Relaxed structures from a DFT study of the reaction N-MoCl4* + NH3 + NH3 → N-MoCl3(NH2)* + NH3·HCl (co-reactant's ligand exchange; following N-H* + MoCl5 → N-MoCl4* + HCl; the grafted Mo is bonded to one N of the surface; one surface proton has also moved) on β-Si3N4(0001) with 6.0 NH2 and 6.0 NH per nm²

They can include metastable forms and reference structures, such as a clean host or a free molecule. Learned potentials proposed many of the starting structures, and made any amorphous part.

A slab (Cl4H44MoN69Si45, net moment 1 μB), relaxed in r2SCAN+rVV10 with the first 60 atoms held:
163
Lattice="13.1581 0 0 -6.5791 11.3953 0 0 0 27.5" pbc="T T F"
H 10.907 0.976 6
H 6.859 1.361 6
H 1.971 1.461 6
H 4.328 4.775 6
H 0.28 5.159 6
H 8.55 5.26 6
H -2.251 8.573 6
H 6.859 8.958 6
H 1.971 9.058 6
H 4.546 1.866 6.36
H -0.657 2.727 6.36
H 9.268 3.005 6.359
H -2.033 5.664 6.36
H 5.922 6.525 6.36
H 2.69 6.803 6.359
H 4.546 9.463 6.36
H -0.657 10.323 6.36
H -3.89 10.602 6.359
N 8.772 0 7.197
Si 10.487 0.212 7.197
Si 7.731 1.378 7.197
Si 1.52 2.207 7.197
N -0.203 2.392 7.197
N 4.609 2.426 7.197
N 8.752 2.779 7.197
N 2.193 3.798 7.197
Si 3.908 4.011 7.197
Si 1.152 5.177 7.197
Si 8.099 6.006 7.197
N -1.97 6.225 7.197
N 6.376 6.19 7.197
N 2.173 6.577 7.197
N -4.386 7.597 7.197
Si -2.672 7.809 7.197
Si 7.731 8.975 7.197
Si 1.52 9.804 7.197
N -0.203 9.989 7.197
N 4.609 10.023 7.197
N -4.406 10.375 7.197
N 4.386 0 8.649
N 10.985 1.02 8.649
N 1.97 1.372 8.649
N 6.782 1.406 8.649
Si 5.059 1.591 8.649
Si -1.152 2.42 8.649
Si 9.251 3.586 8.649
N -2.193 3.798 8.649
N 4.406 4.818 8.649
N 0.203 5.205 8.649
N 8.549 5.171 8.649
Si -1.52 5.39 8.649
Si 5.427 6.218 8.649
Si 2.672 7.384 8.649
N 4.386 7.597 8.649
N -2.173 8.617 8.649
N 1.97 8.969 8.649
N 6.782 9.003 8.649
Si 5.059 9.188 8.649
Si -1.152 10.017 8.649
Si -3.908 11.183 8.649
N 8.774 -0.001 10.121
Si 10.494 0.197 10.103
Si 7.737 1.385 10.102
Si 1.508 2.207 10.107
N -0.22 2.399 10.1
N 4.614 2.411 10.094
N 8.755 2.793 10.091
N 2.19 3.801 10.125
Si 3.916 3.998 10.105
Si 1.166 5.191 10.095
Si 8.086 6.01 10.098
N -1.972 6.21 10.105
N 6.364 6.186 10.096
N 2.179 6.592 10.097
N -4.383 7.6 10.124
Si -2.67 7.808 10.099
Si 7.736 8.99 10.102
Si 1.511 9.804 10.103
N -0.216 9.987 10.091
N 4.62 10.007 10.095
N -4.394 10.387 10.096
Si -1.498 5.337 11.512
N 4.387 0.001 11.646
N 10.989 0.996 11.556
N 1.952 1.378 11.558
N 6.794 1.415 11.551
Si 5.077 1.59 11.561
Si -1.16 2.388 11.566
Si 9.233 3.592 11.555
N 4.414 4.796 11.554
N 0.21 5.232 11.562
N 8.567 5.191 11.551
Si 5.414 6.198 11.56
Si 2.671 7.405 11.561
N 4.389 7.591 11.648
N -2.15 8.596 11.556
N 1.955 8.972 11.552
N 6.798 9.004 11.554
Si 5.078 9.179 11.559
Si -1.148 10.021 11.555
Si -3.912 11.203 11.559
N 10.958 3.786 11.651
N -0.149 2.423 12.936
N 4.581 2.456 12.942
N 8.744 2.722 12.933
N 6.424 6.192 12.939
N 2.165 6.528 12.939
N -0.147 10.016 12.933
N 4.581 10.046 12.938
N -4.405 10.309 12.928
Si 10.48 0.215 13.028
Si 7.72 1.353 13.021
Si 1.544 2.197 13.04
Si 3.921 4.028 13.038
Si 1.194 5.14 12.991
Si 8.107 5.996 13.02
N -1.995 6.227 13.014
Si -2.716 7.92 13.029
Si 7.715 8.956 13.025
Si 1.551 9.801 13.028
N 2.21 3.787 13.133
N -4.379 7.585 13.149
N 2.196 11.394 13.152
H 4.195 1.831 13.649
H 9.507 2.67 13.609
H -2.653 5.62 13.558
H -1.169 6.25 13.632
H 4.182 9.417 13.635
H -0.479 10.697 13.618
H -0.584 2.855 13.745
H 2.89 6.524 13.658
H 6.061 6.82 13.655
H -3.73 10.378 13.685
N 10.888 1.103 14.429
N 6.731 1.266 14.426
N 4.311 4.934 14.434
N 0.21 5.203 14.438
N 8.78 5.185 14.37
N -2.192 8.716 14.433
N 6.748 8.858 14.439
N 2.133 8.997 14.425
N 2.094 1.4 14.453
H -1.218 8.978 14.487
H 6.082 2.013 14.62
H 8.541 4.225 14.559
H 6.082 9.593 14.626
H 1.71 0.493 14.672
H 11.837 1.274 14.72
H 5.274 5.102 14.675
H 1.776 8.09 14.69
H 10.297 0.989 15.239
H 8.976 5.698 15.219
H 7.192 0.954 15.269
H 2.086 1.995 15.278
H 3.746 4.742 15.255
H -2.48 8.281 15.302
H 7.228 8.573 15.28
H 2.193 9.577 15.252
Mo 0.054 5.13 16.151
Cl -1.017 3.09 16.608
Cl -2.042 6.143 16.63
Cl 2.035 4.038 16.821
Cl 1.026 7.101 16.957

A slab (Cl4H50MoN71Si45, net moment 1 μB), relaxed in r2SCAN+rVV10 with the first 60 atoms held:
171
Lattice="13.1581 0 0 -6.5791 11.3953 0 0 0 27.5" pbc="T T F"
H 10.907 0.976 6
H 6.859 1.361 6
H 1.971 1.461 6
H 4.328 4.775 6
H 0.28 5.159 6
H 8.55 5.26 6
H -2.251 8.573 6
H 6.859 8.958 6
H 1.971 9.058 6
H 4.546 1.866 6.36
H -0.657 2.727 6.36
H 9.268 3.005 6.359
H -2.033 5.664 6.36
H 5.922 6.525 6.36
H 2.69 6.803 6.359
H 4.546 9.463 6.36
H -0.657 10.323 6.36
H -3.89 10.602 6.359
N 8.772 0 7.197
Si 10.487 0.212 7.197
Si 7.731 1.378 7.197
Si 1.52 2.207 7.197
N -0.203 2.392 7.197
N 4.609 2.426 7.197
N 8.752 2.779 7.197
N 2.193 3.798 7.197
Si 3.908 4.011 7.197
Si 1.152 5.177 7.197
Si 8.099 6.006 7.197
N -1.97 6.225 7.197
N 6.376 6.19 7.197
N 2.173 6.577 7.197
N -4.386 7.597 7.197
Si -2.672 7.809 7.197
Si 7.731 8.975 7.197
Si 1.52 9.804 7.197
N -0.203 9.989 7.197
N 4.609 10.023 7.197
N -4.406 10.375 7.197
N 4.386 0 8.649
N 10.985 1.02 8.649
N 1.97 1.372 8.649
N 6.782 1.406 8.649
Si 5.059 1.591 8.649
Si -1.152 2.42 8.649
Si 9.251 3.586 8.649
N -2.193 3.798 8.649
N 4.406 4.818 8.649
N 0.203 5.205 8.649
N 8.549 5.171 8.649
Si -1.52 5.39 8.649
Si 5.427 6.218 8.649
Si 2.672 7.384 8.649
N 4.386 7.597 8.649
N -2.173 8.617 8.649
N 1.97 8.969 8.649
N 6.782 9.003 8.649
Si 5.059 9.188 8.649
Si -1.152 10.017 8.649
Si -3.908 11.183 8.649
N 8.773 -0.001 10.115
Si 10.494 0.197 10.103
Si 7.737 1.384 10.1
Si 1.508 2.207 10.106
N -0.219 2.401 10.101
N 4.609 2.41 10.091
N 8.755 2.792 10.09
N 2.189 3.802 10.127
Si 3.914 3.998 10.103
Si 1.165 5.192 10.101
Si 8.087 6.012 10.096
N -1.968 6.209 10.109
N 6.364 6.19 10.094
N 2.178 6.593 10.1
N -4.381 7.601 10.125
Si -2.667 7.807 10.102
Si 7.737 8.99 10.102
Si 1.51 9.805 10.101
N -0.218 9.986 10.093
N 4.621 10.008 10.094
N -4.394 10.387 10.097
N 6.789 1.417 11.544
N 4.416 4.798 11.547
N 8.57 5.191 11.546
Si -1.494 5.334 11.516
N 1.954 8.975 11.55
N 10.988 0.997 11.552
N 1.957 1.38 11.558
Si 5.073 1.589 11.555
Si -1.159 2.385 11.568
Si 9.235 3.591 11.551
N 0.213 5.233 11.577
Si 5.411 6.204 11.554
Si 2.666 7.408 11.564
N 4.385 7.595 11.649
N -2.146 8.591 11.563
N 6.8 9.003 11.554
Si 5.078 9.184 11.56
Si -1.145 10.019 11.561
Si -3.911 11.203 11.559
N -2.192 11.393 11.647
N 10.96 3.785 11.651
N -0.143 2.424 12.935
N 4.573 2.453 12.935
N 8.741 2.725 12.927
N 6.426 6.206 12.927
N 2.159 6.535 12.949
N -0.146 10.014 12.942
N 4.59 10.055 12.939
N -4.403 10.308 12.929
Si 10.477 0.22 13.03
Si 7.713 1.357 13.013
Si 1.548 2.202 13.038
Si 3.926 4.032 13.03
Si 1.191 5.143 13.016
Si 8.104 5.996 13.01
N -1.989 6.217 13.027
Si -2.71 7.914 13.035
Si 7.718 8.954 13.023
Si 1.555 9.811 13.022
N 8.772 0.008 13.126
N 2.216 3.792 13.14
N -4.374 7.581 13.156
H 4.177 1.83 13.639
H 9.492 2.686 13.616
H -2.648 5.609 13.565
H -1.165 6.246 13.646
H 6.065 6.836 13.642
H 4.18 9.429 13.633
H -0.466 10.701 13.629
H 2.884 6.543 13.666
H -3.729 10.382 13.687
H -0.596 2.786 13.768
N 10.882 1.072 14.441
N 6.727 1.269 14.422
N 4.345 4.945 14.411
N 8.745 5.166 14.361
N -2.184 8.696 14.447
N 6.75 8.857 14.438
N 2.168 9.021 14.414
N 2.1 1.406 14.454
H 6.059 2.016 14.55
H 8.51 4.199 14.526
N 0.261 5.194 14.513
H -1.212 8.97 14.502
H 5.315 5.112 14.621
H 6.077 9.587 14.616
H 1.704 0.505 14.68
H 1.796 8.128 14.703
H 11.817 1.214 14.78
H 10.194 1.221 15.167
H 3.795 4.763 15.244
H 8.941 5.67 15.214
H 2.228 9.624 15.224
H 7.295 1.17 15.258
H 2.096 2.009 15.272
H -2.472 8.251 15.312
H 7.235 8.584 15.281
Mo 0.067 5.141 16.242
Cl -0.8 2.928 16.545
N 8.963 2.533 16.65
H 9.813 3.094 16.611
Cl -2.167 5.959 16.593
H 8.196 3.181 16.797
Cl 2.203 4.197 16.791
Cl 0.849 7.305 16.833
H 9.035 1.993 17.506
N -0.008 5.052 18.642
H -0.152 4.1 18.96
H 0.874 5.389 19.008
H -0.755 5.636 19

A slab (Cl4H50MoN71Si45, net moment 1 μB), relaxed in r2SCAN+rVV10 with the first 60 atoms held:
171
Lattice="13.1581 0 0 -6.5791 11.3953 0 0 0 27.5" pbc="T T F"
H 10.907 0.976 6
H 6.859 1.361 6
H 1.971 1.461 6
H 4.328 4.775 6
H 0.28 5.159 6
H 8.55 5.26 6
H -2.251 8.573 6
H 6.859 8.958 6
H 1.971 9.058 6
H 4.546 1.866 6.36
H -0.657 2.727 6.36
H 9.268 3.005 6.359
H -2.033 5.664 6.36
H 5.922 6.525 6.36
H 2.69 6.803 6.359
H 4.546 9.463 6.36
H -0.657 10.323 6.36
H -3.89 10.602 6.359
N 8.772 0 7.197
Si 10.487 0.212 7.197
Si 7.731 1.378 7.197
Si 1.52 2.207 7.197
N -0.203 2.392 7.197
N 4.609 2.426 7.197
N 8.752 2.779 7.197
N 2.193 3.798 7.197
Si 3.908 4.011 7.197
Si 1.152 5.177 7.197
Si 8.099 6.006 7.197
N -1.97 6.225 7.197
N 6.376 6.19 7.197
N 2.173 6.577 7.197
N -4.386 7.597 7.197
Si -2.672 7.809 7.197
Si 7.731 8.975 7.197
Si 1.52 9.804 7.197
N -0.203 9.989 7.197
N 4.609 10.023 7.197
N -4.406 10.375 7.197
N 4.386 0 8.649
N 10.985 1.02 8.649
N 1.97 1.372 8.649
N 6.782 1.406 8.649
Si 5.059 1.591 8.649
Si -1.152 2.42 8.649
Si 9.251 3.586 8.649
N -2.193 3.798 8.649
N 4.406 4.818 8.649
N 0.203 5.205 8.649
N 8.549 5.171 8.649
Si -1.52 5.39 8.649
Si 5.427 6.218 8.649
Si 2.672 7.384 8.649
N 4.386 7.597 8.649
N -2.173 8.617 8.649
N 1.97 8.969 8.649
N 6.782 9.003 8.649
Si 5.059 9.188 8.649
Si -1.152 10.017 8.649
Si -3.908 11.183 8.649
N 8.774 0 10.119
Si 10.495 0.197 10.102
Si 7.737 1.385 10.101
Si 1.507 2.208 10.106
N -0.22 2.401 10.101
N 4.611 2.411 10.093
N 8.756 2.793 10.091
N 2.188 3.802 10.126
Si 3.914 3.998 10.104
Si 1.164 5.191 10.103
Si 8.086 6.011 10.097
N -1.969 6.209 10.108
N 6.364 6.187 10.095
N 2.178 6.591 10.098
N -4.382 7.6 10.123
Si -2.669 7.807 10.099
Si 7.737 8.99 10.101
Si 1.511 9.805 10.101
N -0.216 9.988 10.09
N 4.621 10.007 10.094
N -4.395 10.388 10.096
N 6.792 1.418 11.548
N 8.568 5.191 11.548
Si -1.494 5.339 11.518
N 1.956 8.972 11.547
N 4.386 0.001 11.647
N 10.991 0.996 11.553
N 1.951 1.38 11.558
Si 5.074 1.592 11.56
Si -1.16 2.39 11.568
Si 9.234 3.593 11.553
N 4.413 4.797 11.551
N 0.211 5.235 11.577
Si 5.414 6.198 11.558
Si 2.669 7.403 11.563
N 4.388 7.59 11.646
N -2.147 8.595 11.555
N 6.799 9.002 11.553
Si 5.079 9.177 11.556
Si -1.148 10.021 11.555
Si -3.914 11.204 11.559
N 10.959 3.788 11.652
N -0.15 2.427 12.94
N 4.576 2.457 12.941
N 8.745 2.723 12.932
N 6.426 6.195 12.934
N 2.164 6.534 12.946
N -0.144 10.017 12.932
N 4.585 10.044 12.935
N -4.407 10.309 12.927
Si 10.48 0.21 13.02
Si 7.721 1.355 13.015
Si 1.544 2.203 13.04
Si 3.917 4.032 13.035
Si 1.185 5.149 13.024
Si 8.108 5.996 13.016
N -1.989 6.227 13.026
Si -2.712 7.921 13.029
Si 7.717 8.953 13.022
Si 1.554 9.804 13.018
N 8.775 0.002 13.14
N 2.207 3.792 13.138
N -4.374 7.583 13.148
H 4.183 1.833 13.644
H 9.512 2.664 13.603
H -2.651 5.621 13.565
H -1.165 6.249 13.648
H 4.176 9.417 13.629
H -0.473 10.702 13.614
H 2.888 6.539 13.664
H 6.063 6.821 13.652
H -3.728 10.374 13.682
H -0.582 2.857 13.754
N 10.883 1.087 14.424
N 6.732 1.266 14.421
N 2.097 1.4 14.45
N 4.321 4.941 14.426
N 8.77 5.179 14.364
N -2.194 8.736 14.425
N 6.756 8.85 14.441
N 2.159 9.01 14.41
H 8.539 4.215 14.543
N 0.247 5.219 14.508
H -1.217 8.995 14.472
H 6.078 2.011 14.61
H 6.089 9.583 14.632
H 1.708 0.494 14.665
H 11.828 1.281 14.713
H 5.289 5.097 14.656
H 1.796 8.109 14.687
H 10.284 0.994 15.229
H 3.759 4.741 15.248
H 8.985 5.684 15.213
H 2.207 9.599 15.231
H 7.196 0.96 15.265
H 2.083 1.999 15.271
H -2.471 8.293 15.294
H 7.25 8.569 15.277
Mo 0.019 5.166 16.242
Cl -1.084 3.071 16.476
Cl -2.124 6.205 16.573
Cl 2.086 4.027 16.735
Cl 1.014 7.254 16.842
N -0.072 5.03 18.607
H 2.686 6.402 18.667
H -0.307 4.082 18.877
H -0.801 5.643 18.953
H 0.815 5.29 19.059
H 3.29 5.055 19.343
N 2.679 5.844 19.516
H 3.097 6.4 20.252

A slab (Cl4H50MoN71Si45, net moment 1 μB), relaxed in r2SCAN+rVV10 with the first 60 atoms held:
171
Lattice="13.1581 0 0 -6.5791 11.3953 0 0 0 27.5" pbc="T T F"
H 10.907 0.976 6
H 6.859 1.361 6
H 1.971 1.461 6
H 4.328 4.775 6
H 0.28 5.159 6
H 8.55 5.26 6
H -2.251 8.573 6
H 6.859 8.958 6
H 1.971 9.058 6
H 4.546 1.866 6.36
H -0.657 2.727 6.36
H 9.268 3.005 6.359
H -2.033 5.664 6.36
H 5.922 6.525 6.36
H 2.69 6.803 6.359
H 4.546 9.463 6.36
H -0.657 10.323 6.36
H -3.89 10.602 6.359
N 8.772 0 7.197
Si 10.487 0.212 7.197
Si 7.731 1.378 7.197
Si 1.52 2.207 7.197
N -0.203 2.392 7.197
N 4.609 2.426 7.197
N 8.752 2.779 7.197
N 2.193 3.798 7.197
Si 3.908 4.011 7.197
Si 1.152 5.177 7.197
Si 8.099 6.006 7.197
N -1.97 6.225 7.197
N 6.376 6.19 7.197
N 2.173 6.577 7.197
N -4.386 7.597 7.197
Si -2.672 7.809 7.197
Si 7.731 8.975 7.197
Si 1.52 9.804 7.197
N -0.203 9.989 7.197
N 4.609 10.023 7.197
N -4.406 10.375 7.197
N 4.386 0 8.649
N 10.985 1.02 8.649
N 1.97 1.372 8.649
N 6.782 1.406 8.649
Si 5.059 1.591 8.649
Si -1.152 2.42 8.649
Si 9.251 3.586 8.649
N -2.193 3.798 8.649
N 4.406 4.818 8.649
N 0.203 5.205 8.649
N 8.549 5.171 8.649
Si -1.52 5.39 8.649
Si 5.427 6.218 8.649
Si 2.672 7.384 8.649
N 4.386 7.597 8.649
N -2.173 8.617 8.649
N 1.97 8.969 8.649
N 6.782 9.003 8.649
Si 5.059 9.188 8.649
Si -1.152 10.017 8.649
Si -3.908 11.183 8.649
N 8.774 0 10.119
Si 10.495 0.197 10.102
Si 7.737 1.385 10.101
Si 1.507 2.208 10.106
N -0.22 2.401 10.101
N 4.611 2.411 10.093
N 8.756 2.793 10.091
N 2.188 3.802 10.126
Si 3.914 3.998 10.104
Si 1.164 5.191 10.103
Si 8.086 6.011 10.097
N -1.969 6.209 10.109
N 6.364 6.187 10.095
N 2.178 6.592 10.098
N -4.382 7.601 10.124
Si -2.669 7.806 10.1
Si 7.737 8.99 10.101
Si 1.51 9.805 10.101
N -0.216 9.988 10.09
N 4.62 10.008 10.094
N -4.394 10.387 10.096
N 6.792 1.418 11.548
N 8.568 5.192 11.549
Si -1.493 5.339 11.518
N 1.955 8.972 11.548
N 4.386 0.001 11.646
N 10.99 0.997 11.553
N 1.951 1.379 11.558
Si 5.074 1.591 11.56
Si -1.16 2.39 11.568
Si 9.234 3.594 11.553
N 4.414 4.796 11.551
N 0.212 5.235 11.577
Si 5.413 6.198 11.557
Si 2.669 7.403 11.562
N 4.388 7.59 11.645
N -2.148 8.595 11.556
N 6.799 9.002 11.552
Si 5.078 9.177 11.555
Si -1.149 10.021 11.555
Si -3.913 11.204 11.559
N 10.959 3.788 11.653
N -0.15 2.427 12.94
N 4.578 2.457 12.941
N 8.745 2.723 12.932
N 6.426 6.198 12.933
N 2.164 6.533 12.945
N -0.146 10.016 12.932
N 4.58 10.043 12.932
N -4.405 10.309 12.927
Si 10.478 0.21 13.018
Si 7.719 1.355 13.016
Si 1.545 2.202 13.04
Si 3.92 4.032 13.035
Si 1.187 5.148 13.023
Si 8.108 5.997 13.016
N -1.987 6.227 13.027
Si -2.712 7.921 13.031
Si 7.717 8.955 13.022
Si 1.552 9.803 13.02
N 8.773 0.001 13.142
N 2.209 3.791 13.138
N -4.375 7.584 13.152
H 4.183 1.832 13.644
H 9.512 2.664 13.603
H -2.648 5.62 13.567
H -1.163 6.25 13.649
H 4.174 9.415 13.626
H -0.475 10.701 13.614
H 2.888 6.54 13.665
H 6.062 6.823 13.65
H -3.728 10.375 13.682
H -0.582 2.855 13.754
N 10.883 1.085 14.423
N 6.732 1.268 14.422
N 2.097 1.398 14.449
N 4.326 4.942 14.423
N 8.767 5.179 14.367
N -2.192 8.732 14.428
N 6.748 8.859 14.436
N 2.154 9.009 14.412
H 8.53 4.216 14.546
N 0.256 5.217 14.511
H -1.216 8.99 14.476
H 6.076 2.01 14.614
H 6.078 9.592 14.615
H 1.707 0.492 14.664
H 11.83 1.276 14.707
H 5.294 5.103 14.651
H 1.794 8.107 14.691
H 10.289 0.983 15.231
H 3.766 4.75 15.248
H 8.979 5.689 15.213
H 2.21 9.596 15.233
H 7.191 0.952 15.265
H 2.087 1.996 15.272
H -2.471 8.289 15.297
H 7.232 8.584 15.279
Mo 0.041 5.16 16.246
Cl -1.042 3.045 16.472
Cl -2.108 6.188 16.576
Cl 2.112 4.036 16.736
Cl 1.039 7.231 16.854
H 10.228 4.005 18.138
N -0.091 4.993 18.613
H 0.581 4.303 18.928
H -1.023 4.716 18.948
H 0.156 5.882 19.034
N 10.235 4.052 19.152
H 9.468 4.651 19.429
H 10.029 3.121 19.494

A slab (Cl4H50MoN71Si45, net moment 1 μB), relaxed in r2SCAN+rVV10 with the first 60 atoms held:
171
Lattice="13.1581 0 0 -6.5791 11.3953 0 0 0 27.5" pbc="T T F"
H 10.907 0.976 6
H 6.859 1.361 6
H 1.971 1.461 6
H 4.328 4.775 6
H 0.28 5.159 6
H 8.55 5.26 6
H -2.251 8.573 6
H 6.859 8.958 6
H 1.971 9.058 6
H 4.546 1.866 6.36
H -0.657 2.727 6.36
H 9.268 3.005 6.359
H -2.033 5.664 6.36
H 5.922 6.525 6.36
H 2.69 6.803 6.359
H 4.546 9.463 6.36
H -0.657 10.323 6.36
H -3.89 10.602 6.359
N 8.772 0 7.197
Si 10.487 0.212 7.197
Si 7.731 1.378 7.197
Si 1.52 2.207 7.197
N -0.203 2.392 7.197
N 4.609 2.426 7.197
N 8.752 2.779 7.197
N 2.193 3.798 7.197
Si 3.908 4.011 7.197
Si 1.152 5.177 7.197
Si 8.099 6.006 7.197
N -1.97 6.225 7.197
N 6.376 6.19 7.197
N 2.173 6.577 7.197
N -4.386 7.597 7.197
Si -2.672 7.809 7.197
Si 7.731 8.975 7.197
Si 1.52 9.804 7.197
N -0.203 9.989 7.197
N 4.609 10.023 7.197
N -4.406 10.375 7.197
N 4.386 0 8.649
N 10.985 1.02 8.649
N 1.97 1.372 8.649
N 6.782 1.406 8.649
Si 5.059 1.591 8.649
Si -1.152 2.42 8.649
Si 9.251 3.586 8.649
N -2.193 3.798 8.649
N 4.406 4.818 8.649
N 0.203 5.205 8.649
N 8.549 5.171 8.649
Si -1.52 5.39 8.649
Si 5.427 6.218 8.649
Si 2.672 7.384 8.649
N 4.386 7.597 8.649
N -2.173 8.617 8.649
N 1.97 8.969 8.649
N 6.782 9.003 8.649
Si 5.059 9.188 8.649
Si -1.152 10.017 8.649
Si -3.908 11.183 8.649
N 8.773 -0.001 10.115
Si 10.493 0.197 10.103
Si 7.736 1.384 10.1
Si 1.508 2.207 10.106
N -0.219 2.401 10.101
N 4.609 2.41 10.092
N 8.755 2.792 10.09
N 2.189 3.802 10.127
Si 3.914 3.998 10.103
Si 1.165 5.192 10.101
Si 8.087 6.012 10.096
N -1.968 6.209 10.109
N 6.364 6.19 10.094
N 2.177 6.592 10.1
N -4.381 7.601 10.125
Si -2.667 7.807 10.102
Si 7.737 8.99 10.102
Si 1.51 9.805 10.102
N -0.218 9.986 10.093
N 4.621 10.008 10.094
N -4.394 10.387 10.097
N 6.789 1.417 11.545
N 4.415 4.798 11.548
N 8.57 5.191 11.546
Si -1.493 5.334 11.515
N 1.954 8.974 11.55
N 10.989 0.997 11.551
N 1.956 1.38 11.558
Si 5.073 1.589 11.556
Si -1.159 2.385 11.567
Si 9.235 3.591 11.551
N 0.213 5.233 11.576
Si 5.411 6.204 11.554
Si 2.666 7.407 11.564
N 4.386 7.595 11.648
N -2.146 8.592 11.563
N 6.8 9.003 11.554
Si 5.078 9.183 11.559
Si -1.146 10.02 11.561
Si -3.911 11.203 11.559
N -2.192 11.394 11.647
N 10.96 3.786 11.651
N -0.144 2.424 12.935
N 4.574 2.454 12.936
N 8.743 2.725 12.927
N 6.425 6.205 12.927
N 2.158 6.535 12.948
N -0.147 10.015 12.941
N 4.59 10.054 12.938
N -4.403 10.307 12.928
Si 10.477 0.219 13.028
Si 7.715 1.356 13.014
Si 1.548 2.202 13.038
Si 3.926 4.032 13.031
Si 1.191 5.142 13.015
Si 8.104 5.996 13.011
N -1.988 6.218 13.027
Si -2.711 7.915 13.035
Si 7.718 8.953 13.023
Si 1.555 9.811 13.022
N 8.773 0.007 13.125
N 2.216 3.791 13.14
N -4.375 7.58 13.155
H 4.178 1.83 13.639
H 9.495 2.683 13.613
H -2.645 5.61 13.566
H -1.164 6.249 13.645
H 6.063 6.833 13.643
H 4.182 9.428 13.633
H -0.466 10.702 13.629
H 2.882 6.545 13.667
H -3.731 10.382 13.688
H -0.595 2.793 13.766
N 10.879 1.076 14.438
N 6.732 1.27 14.425
N 4.343 4.946 14.412
N 8.742 5.166 14.364
N -2.184 8.699 14.446
N 6.75 8.858 14.438
N 2.166 9.021 14.414
N 2.1 1.404 14.454
H 6.06 2.014 14.549
H 8.499 4.201 14.529
N 0.264 5.194 14.513
H -1.213 8.976 14.496
H 5.313 5.11 14.625
H 6.079 9.59 14.616
H 1.702 0.504 14.679
H 1.794 8.128 14.705
H 11.814 1.223 14.776
H 10.193 1.199 15.17
H 3.793 4.763 15.245
H 8.938 5.67 15.216
H 2.226 9.624 15.225
H 7.303 1.182 15.26
H 2.097 2.007 15.272
H -2.466 8.252 15.311
H 7.236 8.586 15.281
Mo 0.07 5.138 16.242
Cl -0.804 2.927 16.539
H 9.782 3.063 16.6
Cl -2.156 5.978 16.585
N 8.973 2.451 16.69
Cl 2.201 4.187 16.796
Cl 0.88 7.289 16.839
H 8.181 3.046 16.91
H 9.146 1.901 17.524
N -0.1 5.035 18.642
H -0.892 4.471 18.924
H 0.744 4.627 19.027
H -0.211 5.97 19.017
